Relaxed structures from a DFT study of these cases:
- methoxo(methyl)bis(methylcyclopentadienyl)hafnium adsorbed on a full inhibitor layer of aniline (bound by aniline → C6H6N* + ½ H2; 5.4 per nm²) on bare Cu(111)
- the reaction [C6H6N]* + Hf(MeCp)2Me(OMe) → Me* + [C6H6N]Hf(MeCp)2(OMe) (Hf(MeCp)2Me(OMe) = methoxo(methyl)bis(methylcyclopentadienyl)hafnium) at a full inhibitor layer of aniline (bound by aniline → C6H6N* + ½ H2; 5.4 per nm²) on bare Cu(111)
- methoxo(methyl)bis(methylcyclopentadienyl)hafnium adsorbed on a full inhibitor layer of aniline (bound by aniline → C6H6N* + ½ H2; 5.4 per nm²), less one molecule per cell, on bare Cu(111)
- the reaction [C6H6N]* + Hf(MeCp)2Me(OMe) → Me* + [C6H6N]Hf(MeCp)2(OMe) (Hf(MeCp)2Me(OMe) = methoxo(methyl)bis(methylcyclopentadienyl)hafnium) at a full inhibitor layer of aniline (bound by aniline → C6H6N* + ½ H2; 5.4 per nm²), less one molecule per cell, on bare Cu(111)
- the reaction Hf(MeCp)2Me(OMe) → Hf(MeCp)2(OMe)* + Me* (Hf(MeCp)2Me(OMe) = methoxo(methyl)bis(methylcyclopentadienyl)hafnium) at a full inhibitor layer of aniline (bound by aniline → C6H6N* + ½ H2; 5.4 per nm²), less one molecule per cell, on bare Cu(111)

They can include metastable forms and reference structures, such as a clean host or a free molecule. Learned potentials proposed many of the starting structures, and made any amorphous part.

A slab (C56Cu108H62HfN7O), relaxed in r2SCAN+rVV10 with the first 54 atoms held:
235
Lattice="13.0813 0 0 -6.5407 11.3288 0 0 0 32.5" pbc="T T F"
Cu 2.907 0 6
Cu 7.267 0 6
Cu 11.628 0 6
Cu 0.727 1.259 6
Cu 5.087 1.259 6
Cu 9.448 1.259 6
Cu -1.454 2.518 6
Cu 2.907 2.518 6
Cu 7.267 2.518 6
Cu 0.727 3.776 6
Cu 5.087 3.776 6
Cu 9.448 3.776 6
Cu -1.454 5.035 6
Cu 2.907 5.035 6
Cu 7.267 5.035 6
Cu -3.634 6.294 6
Cu 0.727 6.294 6
Cu 5.087 6.294 6
Cu -1.454 7.553 6
Cu 2.907 7.553 6
Cu 7.267 7.553 6
Cu -3.634 8.811 6
Cu 0.727 8.811 6
Cu 5.087 8.811 6
Cu -5.814 10.07 6
Cu -1.453 10.07 6
Cu 2.907 10.07 6
Cu 1.454 0 8.056
Cu 5.814 0 8.056
Cu 10.174 0 8.056
Cu -0.727 1.259 8.056
Cu 3.634 1.259 8.056
Cu 7.994 1.259 8.056
Cu 1.454 2.518 8.056
Cu 5.814 2.518 8.056
Cu 10.174 2.518 8.056
Cu -0.727 3.776 8.056
Cu 3.634 3.776 8.056
Cu 7.994 3.776 8.056
Cu -2.907 5.035 8.056
Cu 1.454 5.035 8.056
Cu 5.814 5.035 8.056
Cu -0.727 6.294 8.056
Cu 3.634 6.294 8.056
Cu 7.994 6.294 8.056
Cu -2.907 7.553 8.056
Cu 1.454 7.553 8.056
Cu 5.814 7.553 8.056
Cu -5.087 8.811 8.056
Cu -0.727 8.811 8.056
Cu 3.634 8.811 8.056
Cu -2.907 10.07 8.056
Cu 1.454 10.07 8.056
Cu 5.814 10.07 8.056
Cu 6.537 1.204 10.1
Cu 10.893 1.226 10.067
Cu 2.173 1.275 10.118
Cu -0.004 2.48 10.1
Cu 4.351 2.495 10.086
Cu 8.712 2.515 10.062
Cu 2.172 3.772 10.104
Cu 6.489 3.751 10.095
Cu 10.904 3.76 10.068
Cu 4.315 4.998 10.129
Cu 8.732 5.038 10.089
Cu 0.009 5.057 10.085
Cu -2.21 6.293 10.107
Cu 2.186 6.31 10.133
Cu 6.553 6.283 10.086
Cu 4.354 7.537 10.088
Cu -2.183 8.798 10.083
Cu 2.17 8.794 10.109
Cu 4.386 10.025 10.088
Cu -4.363 10.055 10.117
Cu -6.523 11.313 10.102
Cu -2.225 11.304 10.128
Cu 2.149 11.32 10.071
Cu -4.358 7.563 10.158
Cu 0.03 7.556 10.163
Cu 6.526 8.742 10.177
Cu -0.026 10.048 10.155
Cu 7.259 4.942 12.039
Cu 5.106 6.228 12.035
Cu 2.942 10.135 12.008
Cu 5.103 1.21 12.071
Cu 9.452 1.27 12.078
Cu 7.282 2.469 12.058
Cu 11.595 2.485 12.095
Cu 2.95 2.577 12.148
Cu 0.671 3.735 12.055
Cu 9.466 3.737 12.09
Cu -1.477 5.007 12.063
Cu -1.426 7.514 12.082
Cu 7.226 9.994 12.093
Cu 5.084 11.318 12.087
Cu 2.792 0.089 12.17
Cu 0.664 1.268 12.242
Cu 5.109 3.734 12.24
Cu 2.791 5.094 12.18
Cu -3.599 6.271 12.231
Cu 2.982 7.598 12.17
Cu -3.59 8.829 12.182
Cu -1.497 10.049 12.169
Cu 7.271 0 12.26
Cu 0.698 6.319 12.255
Cu 7.3 7.417 12.293
Cu 0.791 8.835 12.262
Cu 5.124 8.765 12.289
N 1.793 0.768 13.841
N 3.97 3.267 13.81
H 8.231 4.112 13.801
N 3.958 8.21 13.846
N -2.612 9.636 13.802
H -0.529 4.157 13.898
N 1.645 5.76 13.906
N 8.505 6.801 13.904
N 0.76 10.164 13.879
H 5.334 5.844 13.957
H -5.377 9.493 14.002
H -3.066 10.523 14.025
H 9.563 0.306 14.1
H 3.369 4.04 14.1
H 2.201 1.627 14.199
H 3.501 9.053 14.19
H -0.167 9.889 14.199
H 6.235 1.832 14.252
H 2.278 6.474 14.26
H -1.476 7.213 14.29
H -4.286 7.702 14.277
C 8.419 4.518 14.804
C 1.174 0.115 14.918
C -0.098 4.335 14.889
C 5.046 6.278 14.922
C -5.679 10.083 14.874
C 4.38 2.636 15.002
C 1.022 5.168 15.012
C 8.523 5.903 14.98
C 4.343 7.484 14.984
C -2.272 9.08 15.045
C 1.519 10.397 15.034
C 2.667 11.202 15.038
C 5.577 1.925 15.118
C -1.685 7.817 15.177
H 8.464 2.563 15.657
H -1.614 3.168 15.836
C 8.529 3.626 15.856
H 6.632 8.367 15.889
C -0.728 3.774 15.989
H 6.001 4.682 15.981
C 6.832 9.429 15.955
C 0.881 0.808 16.102
H 2.682 3.362 16.091
C 5.444 5.606 16.067
H -2.981 10.8 16.138
C 9.871 0.189 16.217
H 10.758 0.811 16.174
H 1.095 1.865 16.161
C 3.6 2.792 16.157
C -2.542 9.811 16.217
C 5.988 1.431 16.347
C 1.492 5.411 16.316
C 8.703 6.36 16.296
C 4.032 7.982 16.258
H 3.502 8.919 16.338
H 0.221 9.237 16.301
C 1.091 9.88 16.271
H 6.942 0.93 16.424
C -1.404 7.295 16.43
H 2.357 6.051 16.456
H -0.99 6.302 16.506
H 8.788 7.426 16.481
C 8.727 4.094 17.15
C 6.553 10.128 17.123
C 0.314 0.156 17.186
C -0.244 4.015 17.27
C 5.148 6.129 17.319
C 4.004 2.283 17.381
C 0.872 4.835 17.418
C 8.808 5.469 17.353
C 4.434 7.318 17.407
C 1.736 10.221 17.449
C 2.856 11.051 17.438
C 5.212 1.604 17.488
C -2.247 9.287 17.466
C -1.677 8.023 17.583
H 8.82 3.401 17.978
H 6.1 9.619 17.964
H 0.1 0.723 18.086
H -0.738 3.59 18.135
H 5.482 5.612 18.21
H 3.373 2.436 18.251
H -2.465 9.879 18.348
H 5.551 1.212 18.439
H 1.263 5.037 18.408
H 8.97 5.858 18.352
H 4.197 7.736 18.38
H 1.354 9.828 18.386
H 3.364 11.315 18.358
H -1.453 7.602 18.557
H 6.984 7.526 18.893
H 3.508 5.198 19.069
H 1.923 7.292 19.626
H -4.511 7.85 19.581
H 6.965 4.862 19.761
C 7.504 7.778 19.818
H 3.394 9.373 19.885
C 3.381 5.023 20.127
H 7.178 8.768 20.139
H 5.088 9.801 20.181
H 0.574 6.508 20.448
H 4.765 3.323 20.509
C 1.603 6.86 20.575
C 4.216 9.286 20.606
C 7.007 5.378 20.71
C 4.038 4.026 20.888
C 7.264 6.764 20.888
O 4.498 7.958 20.882
C 2.505 5.74 20.982
H 1.589 7.655 21.323
H 3.924 9.815 21.521
Hf 4.892 6.264 21.709
C 6.905 4.776 21.995
H 6.724 3.73 22.193
C 3.601 4.143 22.223
C 2.657 5.201 22.278
C 7.251 7.014 22.275
H 7.361 7.986 22.734
C 7.037 5.789 22.959
H 3.934 3.549 23.061
H 2.146 5.542 23.164
C 4.421 7.022 23.779
H 3.445 7.521 23.764
H 6.972 5.666 24.029
H 5.16 7.762 24.099
H 4.373 6.254 24.557

A slab (C56Cu108H62HfN7O), relaxed in r2SCAN+rVV10 with the first 54 atoms held:
235
Lattice="13.0813 0 0 -6.5407 11.3288 0 0 0 32.5" pbc="T T F"
Cu 2.907 0 6
Cu 7.267 0 6
Cu 11.628 0 6
Cu 0.727 1.259 6
Cu 5.087 1.259 6
Cu 9.448 1.259 6
Cu -1.454 2.518 6
Cu 2.907 2.518 6
Cu 7.267 2.518 6
Cu 0.727 3.776 6
Cu 5.087 3.776 6
Cu 9.448 3.776 6
Cu -1.454 5.035 6
Cu 2.907 5.035 6
Cu 7.267 5.035 6
Cu -3.634 6.294 6
Cu 0.727 6.294 6
Cu 5.087 6.294 6
Cu -1.454 7.553 6
Cu 2.907 7.553 6
Cu 7.267 7.553 6
Cu -3.634 8.811 6
Cu 0.727 8.811 6
Cu 5.087 8.811 6
Cu -5.814 10.07 6
Cu -1.453 10.07 6
Cu 2.907 10.07 6
Cu 1.454 0 8.056
Cu 5.814 0 8.056
Cu 10.174 0 8.056
Cu -0.727 1.259 8.056
Cu 3.634 1.259 8.056
Cu 7.994 1.259 8.056
Cu 1.454 2.518 8.056
Cu 5.814 2.518 8.056
Cu 10.174 2.518 8.056
Cu -0.727 3.776 8.056
Cu 3.634 3.776 8.056
Cu 7.994 3.776 8.056
Cu -2.907 5.035 8.056
Cu 1.454 5.035 8.056
Cu 5.814 5.035 8.056
Cu -0.727 6.294 8.056
Cu 3.634 6.294 8.056
Cu 7.994 6.294 8.056
Cu -2.907 7.553 8.056
Cu 1.454 7.553 8.056
Cu 5.814 7.553 8.056
Cu -5.087 8.811 8.056
Cu -0.727 8.811 8.056
Cu 3.634 8.811 8.056
Cu -2.907 10.07 8.056
Cu 1.454 10.07 8.056
Cu 5.814 10.07 8.056
Cu 6.538 1.201 10.096
Cu 10.891 1.223 10.067
Cu 2.17 1.275 10.113
Cu -0.008 2.477 10.096
Cu 4.349 2.493 10.081
Cu 8.711 2.51 10.062
Cu 6.488 3.747 10.094
Cu 2.17 3.772 10.101
Cu 10.902 3.756 10.067
Cu 4.312 4.994 10.127
Cu 8.73 5.032 10.087
Cu 0.005 5.054 10.084
Cu -2.213 6.286 10.103
Cu 2.183 6.308 10.129
Cu 6.552 6.276 10.085
Cu 4.353 7.533 10.084
Cu -2.185 8.794 10.076
Cu 2.17 8.792 10.106
Cu -0.026 10.045 10.147
Cu 4.384 10.022 10.087
Cu -4.363 10.053 10.109
Cu -6.525 11.311 10.097
Cu -2.228 11.3 10.12
Cu 2.149 11.317 10.071
Cu -4.359 7.558 10.153
Cu 0.028 7.553 10.155
Cu 6.525 8.736 10.165
Cu 0.666 3.735 12.049
Cu 7.256 4.936 12.041
Cu 5.104 6.224 12.032
Cu 2.94 10.135 12.011
Cu 5.103 1.207 12.058
Cu 9.451 1.266 12.08
Cu 7.281 2.464 12.058
Cu 11.592 2.484 12.095
Cu 2.95 2.581 12.142
Cu 9.463 3.732 12.088
Cu -1.481 5.002 12.065
Cu -1.432 7.508 12.07
Cu 7.225 9.992 12.075
Cu 5.082 11.317 12.087
Cu 2.791 0.09 12.162
Cu 0.663 1.265 12.234
Cu 5.107 3.73 12.237
Cu 2.786 5.098 12.179
Cu -3.607 6.265 12.228
Cu 0.692 6.314 12.248
Cu 2.984 7.601 12.165
Cu -3.593 8.827 12.172
Cu 0.787 8.829 12.249
Cu -1.501 10.045 12.156
Cu 7.294 7.414 12.283
Cu 5.125 8.764 12.278
Cu 0.731 11.324 12.256
N 1.799 0.776 13.83
N 3.965 3.276 13.808
H 8.21 4.104 13.818
N 3.965 8.226 13.84
N -2.618 9.638 13.789
H -0.447 4.079 13.925
N 1.657 5.782 13.897
N 8.485 6.799 13.893
N 0.756 10.157 13.87
H 5.316 5.843 13.969
H -5.388 9.505 13.991
H -3.065 10.527 14.017
H 3.373 4.057 14.095
H 9.499 0.38 14.161
H 2.211 1.634 14.189
H 6.184 1.768 14.243
H 2.271 6.517 14.239
H 3.508 9.071 14.18
H -0.171 9.87 14.18
H -1.528 7.193 14.258
H -4.296 7.699 14.262
C 8.385 4.522 14.817
C 1.184 0.124 14.911
C -0.034 4.313 14.911
C 5.034 6.288 14.929
C -5.679 10.095 14.865
C 4.364 2.643 15.002
C 1.045 5.2 15.016
C 8.493 5.908 14.978
C 4.348 7.505 14.982
C -2.281 9.071 15.027
C 1.502 10.378 15.038
C 5.537 1.891 15.113
C -1.718 7.796 15.15
C 2.617 11.226 15.079
H 8.421 2.577 15.695
H -1.5 3.11 15.891
C 8.491 3.642 15.88
H 6.629 8.384 15.887
C -0.645 3.763 16.027
H 5.961 4.686 16.002
C 6.835 9.445 15.951
C 0.905 0.818 16.097
H 2.699 3.434 16.098
C 5.416 5.618 16.081
H -2.956 10.796 16.134
H 1.134 1.872 16.155
C 3.597 2.833 16.161
H 0.245 9.117 16.247
C -2.533 9.799 16.205
C 9.794 0.199 16.278
H 10.655 0.857 16.267
C 5.94 1.39 16.343
C 1.492 5.511 16.314
C 8.67 6.38 16.288
C 4.049 8.019 16.252
H 3.544 8.969 16.322
C 1.083 9.801 16.252
H 6.874 0.853 16.416
H 2.32 6.199 16.435
C -1.445 7.259 16.397
H -1.059 6.255 16.464
H 8.757 7.448 16.46
C 6.565 10.146 17.119
C 0.338 0.171 17.183
C 8.691 4.125 17.168
C -0.182 4.067 17.303
C 5.119 6.148 17.33
C 3.992 2.317 17.384
C 0.892 4.945 17.43
C 8.775 5.502 17.356
C 4.425 7.351 17.407
C -2.241 9.262 17.449
C 1.699 10.129 17.449
C 5.176 1.596 17.487
C 2.785 11.003 17.478
C -1.696 7.986 17.556
H 8.787 3.441 18.003
H 6.114 9.64 17.961
H 0.135 0.738 18.086
H -0.664 3.65 18.179
H 5.434 5.627 18.225
H 3.374 2.496 18.257
H 8.939 5.904 18.349
H -2.444 9.853 18.336
H 5.507 1.198 18.439
H 1.26 5.206 18.415
H 4.183 7.777 18.376
H 1.327 9.686 18.367
H 3.27 11.257 18.413
H -1.478 7.553 18.526
H 6.908 7.615 18.909
H 3.452 5.257 19.13
H -4.559 7.955 19.512
H 7.067 4.927 19.684
C 7.474 7.853 19.811
H 4.867 9.543 19.856
H 1.835 7.202 20.066
C 3.428 4.964 20.169
H 7.147 8.828 20.176
H 4.96 3.352 20.253
H 3.208 9.375 20.451
C 7.118 5.414 20.648
C 4.261 9.187 20.699
C 4.223 3.954 20.764
H 0.586 6.214 20.828
C 7.316 6.804 20.86
O 4.48 7.84 20.945
C 1.594 6.62 20.958
C 2.593 5.529 21.165
H 4.516 9.793 21.577
Hf 4.996 6.155 21.728
H 1.565 7.304 21.808
C 7.085 4.769 21.915
H 6.959 3.71 22.082
C 3.9 3.904 22.136
C 7.335 7.013 22.254
C 2.9 4.878 22.381
H 7.418 7.973 22.74
H 4.347 3.256 22.876
C 7.2 5.758 22.906
H 2.45 5.091 23.338
C 4.55 6.834 23.831
H 3.535 7.243 23.88
H 7.175 5.601 23.973
H 5.238 7.63 24.132
H 4.614 6.049 24.591

A slab (C56Cu108H62HfN7O), relaxed in r2SCAN+rVV10 with the first 54 atoms held:
235
Lattice="13.0813 0 0 -6.5407 11.3288 0 0 0 32.5" pbc="T T F"
Cu 2.907 0 6
Cu 7.267 0 6
Cu 11.628 0 6
Cu 0.727 1.259 6
Cu 5.087 1.259 6
Cu 9.448 1.259 6
Cu -1.454 2.518 6
Cu 2.907 2.518 6
Cu 7.267 2.518 6
Cu 0.727 3.776 6
Cu 5.087 3.776 6
Cu 9.448 3.776 6
Cu -1.454 5.035 6
Cu 2.907 5.035 6
Cu 7.267 5.035 6
Cu -3.634 6.294 6
Cu 0.727 6.294 6
Cu 5.087 6.294 6
Cu -1.454 7.553 6
Cu 2.907 7.553 6
Cu 7.267 7.553 6
Cu -3.634 8.811 6
Cu 0.727 8.811 6
Cu 5.087 8.811 6
Cu -5.814 10.07 6
Cu -1.453 10.07 6
Cu 2.907 10.07 6
Cu 1.454 0 8.056
Cu 5.814 0 8.056
Cu 10.174 0 8.056
Cu -0.727 1.259 8.056
Cu 3.634 1.259 8.056
Cu 7.994 1.259 8.056
Cu 1.454 2.518 8.056
Cu 5.814 2.518 8.056
Cu 10.174 2.518 8.056
Cu -0.727 3.776 8.056
Cu 3.634 3.776 8.056
Cu 7.994 3.776 8.056
Cu -2.907 5.035 8.056
Cu 1.454 5.035 8.056
Cu 5.814 5.035 8.056
Cu -0.727 6.294 8.056
Cu 3.634 6.294 8.056
Cu 7.994 6.294 8.056
Cu -2.907 7.553 8.056
Cu 1.454 7.553 8.056
Cu 5.814 7.553 8.056
Cu -5.087 8.811 8.056
Cu -0.727 8.811 8.056
Cu 3.634 8.811 8.056
Cu -2.907 10.07 8.056
Cu 1.454 10.07 8.056
Cu 5.814 10.07 8.056
Cu 8.685 0.008 10.072
Cu 6.54 1.217 10.101
Cu 10.896 1.245 10.069
Cu 2.176 1.278 10.142
Cu 0.001 2.484 10.117
Cu 4.343 2.501 10.083
Cu 8.722 2.519 10.057
Cu 6.493 3.744 10.097
Cu -2.153 3.779 10.098
Cu 2.175 3.787 10.112
Cu 4.321 5.001 10.136
Cu 8.736 5.02 10.086
Cu -0.023 5.051 10.124
Cu -2.212 6.244 10.146
Cu 2.181 6.318 10.126
Cu 6.547 6.276 10.079
Cu 0.015 7.536 10.134
Cu 4.36 7.543 10.08
Cu 8.724 7.54 10.147
Cu -2.19 8.777 10.07
Cu 2.172 8.803 10.083
Cu -0.036 10.05 10.134
Cu 4.39 10.047 10.08
Cu -4.355 10.054 10.11
Cu -6.525 11.325 10.107
Cu -2.226 11.302 10.123
Cu 6.536 8.744 10.166
Cu 0.696 3.741 12.05
Cu 7.256 4.942 12.035
Cu 5.108 6.246 12.048
Cu -1.444 7.49 12.036
Cu 2.916 10.171 11.987
Cu 11.621 0.022 12.106
Cu 5.102 1.216 12.054
Cu 9.447 1.269 12.107
Cu -1.445 2.502 12.103
Cu 7.299 2.457 12.081
Cu 9.475 3.734 12.076
Cu 3.023 7.663 12.142
Cu -1.558 10.03 12.143
Cu 7.253 10.018 12.07
Cu 2.823 0.072 12.197
Cu 2.971 2.608 12.169
Cu 5.128 3.736 12.241
Cu 2.829 5.156 12.184
Cu 9.41 6.218 12.207
Cu 0.687 6.288 12.208
Cu -3.628 8.781 12.156
Cu 0.783 8.798 12.177
Cu 5.14 8.824 12.243
Cu 0.689 1.247 12.298
Cu 7.255 7.442 12.284
Cu 0.702 11.313 12.256
N 3.987 3.291 13.839
N 1.813 5.964 13.827
N 3.886 8.563 13.803
N -2.627 9.323 13.815
N 0.576 10.059 13.789
N 1.835 0.732 13.89
H 7.362 4.152 13.904
H -1.703 6.73 13.874
N 8.345 6.705 13.875
Cu 10.249 2.512 14.013
H 3.419 9.445 14.018
H -0.345 9.651 13.962
H 3.539 4.163 14.117
H 2.226 6.864 14.07
H 7.014 9.708 14.083
H 5.206 0.864 14.161
H 2.314 1.578 14.193
H 0.677 3.536 14.164
H -4.356 7.577 14.239
H -3.046 10.178 14.176
H 5.1 6.189 14.281
H 8.491 0.852 14.716
C -1.767 7.246 14.843
C 7.641 4.565 14.879
C -2.267 8.553 14.932
C 4.364 2.662 15.033
C 1.525 5.329 15.034
C 8.138 5.87 14.979
C 4.28 8.041 15.042
C -5.696 10.118 15.029
C 1.524 0.012 15.051
C 4.975 1.404 15.084
C 0.964 4.051 15.086
C 1.118 10.231 15.077
C 4.881 6.786 15.171
C 8.307 0.08 15.462
H 0.386 8.334 15.758
H 7.097 2.744 15.858
C 10.74 2.699 15.857
H -1.039 5.522 15.869
H -1.646 3.527 15.971
C 7.476 3.751 15.988
C -1.41 6.532 15.976
H 6.671 8.433 16.12
C 0.862 9.26 16.055
H 3.637 9.779 16.125
H 11.203 1.765 16.191
H 3.616 4.267 16.243
H 2.249 6.959 16.245
C 4.055 8.784 16.212
C -2.432 9.089 16.218
C 7.164 9.391 16.187
C 1.945 0.485 16.307
C 5.298 0.819 16.3
H 0.341 2.417 16.284
C 4.098 3.3 16.255
C 0.755 3.414 16.296
C 1.821 5.965 16.254
C 8.439 6.33 16.271
H -2.857 10.078 16.317
H -0.784 11.171 16.316
H 2.491 1.416 16.362
H 9.829 2.916 16.417
C 5.215 6.29 16.42
H 8.814 7.337 16.397
H 5.689 5.324 16.491
C 8.595 0.311 16.801
H 9.044 1.252 17.091
C -1.532 7.101 17.24
C 7.781 4.226 17.258
C -2.063 8.381 17.349
C 8.25 5.53 17.384
C 1.151 9.496 17.387
C -5.507 9.879 17.423
C 5.033 1.466 17.501
C 4.435 2.72 17.466
C 1.079 4.038 17.496
C 1.598 5.328 17.463
C 4.365 8.269 17.459
C -4.848 11.101 17.469
C 4.946 7.013 17.576
C 1.729 10.7 17.772
H -0.352 1.741 18.113
H 7.638 3.581 18.119
H -1.221 6.548 18.117
H 0.915 8.732 18.121
H -2.193 8.843 18.323
H 4.166 8.868 18.341
H 7.388 9.305 18.324
H 4.272 11.235 18.345
H 2.041 0.175 18.415
H 5.281 0.982 18.438
H 4.212 3.258 18.382
H 0.96 3.51 18.434
H 1.861 5.843 18.382
H 8.456 5.957 18.36
H 5.21 6.604 18.546
H 1.932 10.916 18.813
H -2.802 5.039 18.922
C -0.658 1.279 19.037
C 11.412 0.286 19.159
H 6.893 1.886 19.799
H -0.337 4.556 19.82
C -2.552 4.716 19.923
H 7.674 4.383 20.062
C -0.106 1.491 20.317
O 8.834 1.664 20.42
Hf 10.638 2.309 20.377
C -1.238 4.471 20.406
H 2.975 10.061 20.476
C 4.775 11.227 20.51
H 7.26 0.354 20.608
C 7.471 1.429 20.608
H 0.686 2.183 20.561
C 9.615 4.504 20.993
C 8.142 4.742 20.978
H 7.931 5.813 21.049
H 4.382 9.221 21.121
C 3.871 10.188 21.083
C 12.252 0.689 21.245
H 7.134 1.849 21.562
C -1.336 4.053 21.749
H 7.658 4.253 21.823
C 10.37 4.057 22.107
H 3.563 10.439 22.1
H 12.446 0.607 22.305
H -0.517 3.766 22.391
H 9.965 3.803 23.076

A slab (C56Cu108H62HfN7O), relaxed in r2SCAN+rVV10 with the first 54 atoms held:
235
Lattice="13.0813 0 0 -6.5407 11.3288 0 0 0 32.5" pbc="T T F"
Cu 2.907 0 6
Cu 7.267 0 6
Cu 11.628 0 6
Cu 0.727 1.259 6
Cu 5.087 1.259 6
Cu 9.448 1.259 6
Cu -1.454 2.518 6
Cu 2.907 2.518 6
Cu 7.267 2.518 6
Cu 0.727 3.776 6
Cu 5.087 3.776 6
Cu 9.448 3.776 6
Cu -1.454 5.035 6
Cu 2.907 5.035 6
Cu 7.267 5.035 6
Cu -3.634 6.294 6
Cu 0.727 6.294 6
Cu 5.087 6.294 6
Cu -1.454 7.553 6
Cu 2.907 7.553 6
Cu 7.267 7.553 6
Cu -3.634 8.811 6
Cu 0.727 8.811 6
Cu 5.087 8.811 6
Cu -5.814 10.07 6
Cu -1.453 10.07 6
Cu 2.907 10.07 6
Cu 1.454 0 8.056
Cu 5.814 0 8.056
Cu 10.174 0 8.056
Cu -0.727 1.259 8.056
Cu 3.634 1.259 8.056
Cu 7.994 1.259 8.056
Cu 1.454 2.518 8.056
Cu 5.814 2.518 8.056
Cu 10.174 2.518 8.056
Cu -0.727 3.776 8.056
Cu 3.634 3.776 8.056
Cu 7.994 3.776 8.056
Cu -2.907 5.035 8.056
Cu 1.454 5.035 8.056
Cu 5.814 5.035 8.056
Cu -0.727 6.294 8.056
Cu 3.634 6.294 8.056
Cu 7.994 6.294 8.056
Cu -2.907 7.553 8.056
Cu 1.454 7.553 8.056
Cu 5.814 7.553 8.056
Cu -5.087 8.811 8.056
Cu -0.727 8.811 8.056
Cu 3.634 8.811 8.056
Cu -2.907 10.07 8.056
Cu 1.454 10.07 8.056
Cu 5.814 10.07 8.056
Cu 8.678 0.013 10.077
Cu 6.55 1.227 10.125
Cu 10.883 1.247 10.078
Cu 2.18 1.273 10.139
Cu 0.008 2.478 10.105
Cu 4.351 2.493 10.086
Cu 8.723 2.527 10.072
Cu 6.498 3.745 10.115
Cu -2.142 3.767 10.074
Cu 2.179 3.783 10.102
Cu -0.023 5.039 10.124
Cu 4.324 4.996 10.135
Cu 8.728 5.028 10.108
Cu 2.178 6.317 10.123
Cu 6.556 6.267 10.097
Cu -0.013 7.502 10.084
Cu 4.361 7.535 10.086
Cu -2.187 8.786 10.078
Cu 2.188 8.807 10.053
Cu 4.387 10.039 10.073
Cu -4.353 10.056 10.112
Cu -0.041 10.074 10.126
Cu -6.526 11.321 10.092
Cu -2.222 11.298 10.143
Cu -2.222 6.233 10.162
Cu -4.354 7.553 10.152
Cu 6.526 8.743 10.159
Cu 0.704 3.726 12.037
Cu 9.561 3.767 12.039
Cu 5.099 6.24 12.048
Cu -1.446 7.486 12.036
Cu 0.748 8.744 12.001
Cu 2.892 10.165 11.981
Cu 5.121 1.204 12.072
Cu 9.449 1.28 12.11
Cu 7.304 2.466 12.144
Cu 11.649 2.459 12.074
Cu 7.279 4.912 12.105
Cu 2.997 7.664 12.145
Cu 7.245 10.021 12.057
Cu 5.073 11.323 12.082
Cu 2.825 0.077 12.202
Cu 2.968 2.594 12.156
Cu 5.113 3.727 12.24
Cu 2.818 5.155 12.171
Cu 0.679 6.282 12.209
Cu 9.378 6.284 12.236
Cu -3.598 8.819 12.167
Cu -1.482 10.016 12.204
Cu 0.683 1.23 12.281
Cu 7.229 7.469 12.257
Cu 5.115 8.817 12.255
Cu 0.728 11.279 12.318
N 3.907 3.34 13.837
N 3.815 8.589 13.824
N -2.592 9.429 13.835
N 1.799 0.77 13.899
H -1.749 3.661 13.886
N 1.784 5.941 13.852
N 8.167 7.028 13.943
H -1.581 6.88 13.989
H 3.35 9.488 13.96
N 0.745 10.278 14.049
H 0.537 3.578 14.145
Cu 8.608 3.701 14.117
H 3.439 4.217 14.064
H 6.422 4.921 14.087
H 2.233 6.822 14.097
H 0.223 9.399 14.095
H 7.059 9.713 14.095
H 2.249 1.635 14.191
H -3.017 10.294 14.164
H 5.125 0.942 14.295
H -4.442 7.856 14.297
C 10.49 3.355 14.526
H 4.872 6.233 14.528
H 8.545 1.169 14.681
H 10.668 2.321 14.836
C 7.198 4.97 14.857
C -1.697 7.412 14.943
C 1.395 5.344 15.047
C 7.97 6.165 14.989
C -2.229 8.711 14.977
C -5.697 10.15 15.045
C 1.465 0.076 15.064
C 4.232 2.76 15.063
C 0.761 4.098 15.082
C 4.181 8.177 15.106
C 4.857 1.513 15.187
C 1.16 10.596 15.267
H 10.56 4.02 15.401
C 4.718 6.912 15.364
C 8.316 0.525 15.527
H 6.578 3.127 15.797
C 7.184 4.017 15.902
H -1.018 5.718 16.049
H 3.62 10.039 16.018
C -1.383 6.734 16.111
H 6.725 8.447 16.146
C 3.923 3.45 16.249
H 3.437 4.412 16.18
C 8.546 6.418 16.247
H 0.494 8.754 16.208
C 3.992 9.038 16.201
C -2.448 9.277 16.244
C 7.178 9.427 16.207
C 1.798 0.605 16.325
H -0.097 2.543 16.264
C 0.401 3.505 16.28
C 1.65 5.979 16.28
H 2.13 6.951 16.287
H -2.914 10.251 16.302
C 5.155 0.998 16.439
H 2.262 1.58 16.381
H -4.022 7.356 16.399
C 0.911 9.739 16.389
H 5.626 0.031 16.509
C 5.03 6.522 16.659
C 8.445 0.975 16.801
H 5.456 5.543 16.83
H 8.76 1.999 16.942
C 7.829 4.277 17.109
H 11.278 0.353 17.181
C 8.472 5.501 17.279
C -1.558 7.333 17.356
C -2.109 8.608 17.409
C -5.53 9.946 17.442
C 4.226 2.933 17.495
C 0.692 4.124 17.493
C 1.317 5.368 17.477
C 4.267 8.629 17.493
C -4.97 11.218 17.489
C 4.847 1.693 17.604
H 10.513 2.915 17.596
C 4.79 7.364 17.739
C 1.077 10.187 17.657
H 7.782 3.561 17.918
C 8.127 0.175 17.955
C 11.368 0.909 18.102
H 8.939 5.748 18.226
C 10.973 2.256 18.319
H -1.3 6.79 18.259
H 4.091 9.321 18.311
H 7.406 9.356 18.341
H 1.856 0.334 18.438
H 3.962 3.507 18.378
H 0.441 3.633 18.425
H 1.55 5.877 18.407
H -2.303 9.09 18.363
H 0.755 9.535 18.459
H 5.067 1.26 18.573
H 7.493 0.719 18.679
H 5.026 7.041 18.747
C 11.942 0.434 19.297
H 5.823 10.782 19.44
C 11.313 2.623 19.638
Hf 9.536 0.824 19.82
H 10.247 4.464 19.8
H 6.488 2.98 19.885
H 2.071 9.064 19.944
H -0.429 10.568 19.877
O 8.452 2.414 20.046
H -1.098 4.6 20.069
C -1.973 3.968 20.247
C 11.888 1.483 20.254
C 7.359 3.123 20.536
H 7.58 4.195 20.566
C 2.261 9.862 20.644
C -0.173 10.796 20.912
H 4.431 9.61 21.033
H 5.942 0.442 21.157
C 3.515 10.144 21.223
C 1.301 10.777 21.164
H -0.807 1.445 21.262
H -2.131 3.907 21.325
H 7.087 2.8 21.549
H -0.675 10.051 21.536
C 8.528 0.292 22.065
C 3.352 11.252 22.093
H 8.085 1.109 22.615
H 10.657 0.372 22.707
